Relaxed crystal structures

Ho2Co12Si7 (P-6), relaxed in r2SCAN:
{"group": "P-6", "cell": {"a": 9.024, "c": 3.659}, "sites": [["Ho", "1a", 0, 0, 0], ["Ho", "1d", "1/3", "2/3", 0.5], ["Co", "3j", 0.1028, 0.3885, 0], ["Co", "3j", 0.3888, 0.2039, 0], ["Co", "3k", 0.0462, 0.7634, 0.5], ["Co", "3k", 0.5548, 0.1218, 0.5], ["Si", "1e", "2/3", "1/3", 0], ["Si", "3j", 0.0629, 0.6188, 0], ["Si", "3k", 0.2672, 0.0401, 0.5]]}

Dy2Mn12P7 (P-6), relaxed in r2SCAN:
{"group": "P-6", "cell": {"a": 9.639, "c": 3.673}, "sites": [["Dy", "1a", 0, 0, 0], ["Dy", "1d", "1/3", "2/3", 0.5], ["Mn", "3j", 0.0986, 0.3821, 0], ["Mn", "3j", 0.3917, 0.2178, 0], ["Mn", "3k", 0.0511, 0.7645, 0.5], ["Mn", "3k", 0.5356, 0.1046, 0.5], ["P", "1e", "2/3", "1/3", 0], ["P", "3j", 0.0833, 0.6209, 0], ["P", "3k", 0.2485, 0.0445, 0.5]]}

Gd2Fe12P7 (Pm), relaxed in r2SCAN:
{"group": "Pm", "cell": {"a": 9.273, "b": 3.614, "c": 9.329, "beta": 119.34}, "sites": [["Gd", "1a", 0, 0, 0], ["Gd", "1b", 0.3318, 0.5, 0.669], ["Fe", "1a", 0.0873, 0, 0.382], ["Fe", "1a", 0.2951, 0, 0.9082], ["Fe", "1a", 0.3897, 0, 0.212], ["Fe", "1a", 0.6189, 0, 0.7087], ["Fe", "1a", 0.7789, 0, 0.1762], ["Fe", "1a", 0.8209, 0, 0.6092], ["Fe", "1b", 0.0493, 0.5, 0.7649], ["Fe", "1b", 0.2321, 0.5, 0.2849], ["Fe", "1b", 0.5552, 0.5, 0.1345], ["Fe", "1b", 0.5774, 0.5, 0.4675], ["Fe", "1b", 0.7088, 0.5, 0.9435], ["Fe", "1b", 0.8973, 0.5, 0.4322], ["P", "1a", 0.0816, 0, 0.6348], ["P", "1a", 0.375, 0, 0.4548], ["P", "1a", 0.5487, 0, 0.9268], ["P", "1a", 0.6709, 0, 0.3401], ["P", "1b", 0.2528, 0.5, 0.0334], ["P", "1b", 0.7945, 0.5, 0.75], ["P", "1b", 0.9412, 0.5, 0.2023]]}

Na2Co12Si7 (P-6), relaxed in r2SCAN:
{"group": "P-6", "cell": {"a": 9.015, "c": 3.625}, "sites": [["Na", "1a", 0, 0, 0], ["Na", "1d", "1/3", "2/3", 0.5], ["Co", "3j", 0.1017, 0.3874, 0], ["Co", "3j", 0.3894, 0.2034, 0], ["Co", "3k", 0.0455, 0.76, 0.5], ["Co", "3k", 0.556, 0.1252, 0.5], ["Si", "1e", "2/3", "1/3", 0], ["Si", "3j", 0.0628, 0.6177, 0], ["Si", "3k", 0.265, 0.0393, 0.5]]}
